Relaxed structures: Pn-3m SiC2N4(110) on P-4m2 AlGaAs2(100) [zincblende (110)]

1 cell of SiC2N4(110) on 3 of AlGaAs2(100), with [001] along [011]; the film is strained by +4.6% and +4.2% in the plane and −7.0% along its normal. The learned potential PET-MAD placed the film on the substrate, for up to three pairs of terminations. DFT then relaxed up to 6 Å on each side of the interface, with the rest of the substrate held and the rest of the film rigid, and the same atoms of each slab alone.

The strained slab of Pn-3m SiC2N4(110) alone (16 C, 32 N and 8 Si atoms), relaxed in r2SCAN+rVV10:
56
Lattice="3.9959 5.6719 0 -7.9918 5.6719 0 0 0 28" pbc="T T F"
N -0.808 4.755 6.84
C -1.212 5.958 7.06
N -1.564 7.074 7.234
N -0.317 1.98 7.39
C 0.217 0.923 7.528
N -7.217 5.507 7.633
Si -0.962 3.513 7.901
Si -2.433 9.841 8.141
C -3.718 3.683 8.225
N -4.808 4.256 8.202
N -2.633 3.203 8.302
N -3.374 8.793 8.992
N -0.165 3.779 9.411
C -3.357 7.688 9.516
C 0.709 4.544 9.748
N 1.616 5.277 10.088
N -3.43 6.63 10.067
N -0.121 0.29 11.466
N -2.445 1.999 11.477
C -2.913 3.115 11.472
N -3.378 4.23 11.469
Si -3.998 5.836 11.467
C -6.903 5.965 11.472
N -5.693 5.951 11.473
Si 2.176 6.069 11.466
N 1.635 5.208 12.815
N -3.459 6.69 12.822
C 1.079 4.535 13.648
C -2.915 7.386 13.644
N 0.53 3.861 14.481
N -2.367 8.072 14.469
N 0.618 1.394 15.835
Si -0.002 3 15.834
N -4.117 3.126 15.832
C -2.907 3.129 15.838
N -1.698 3.115 15.839
N -6.441 4.835 15.843
C -6.909 5.95 15.838
Si -1.82 8.905 15.833
N 0.537 3.854 17.189
N -2.361 8.044 17.181
C -3.204 7.249 17.496
C 0.687 4.858 17.812
N -4.05 6.444 17.816
N 0.768 5.902 18.466
Si 2.086 6.674 19.102
N 3.486 5.843 19.193
N -3.765 4.236 19.379
C -7.281 5.834 19.352
Si -4.386 5.859 19.41
C -2.96 3.393 19.52
N -6.11 5.774 19.495
N -2.047 2.557 19.582
N -3.787 6.744 20.656
C -2.551 7.093 20.867
N -1.46 7.45 21.163
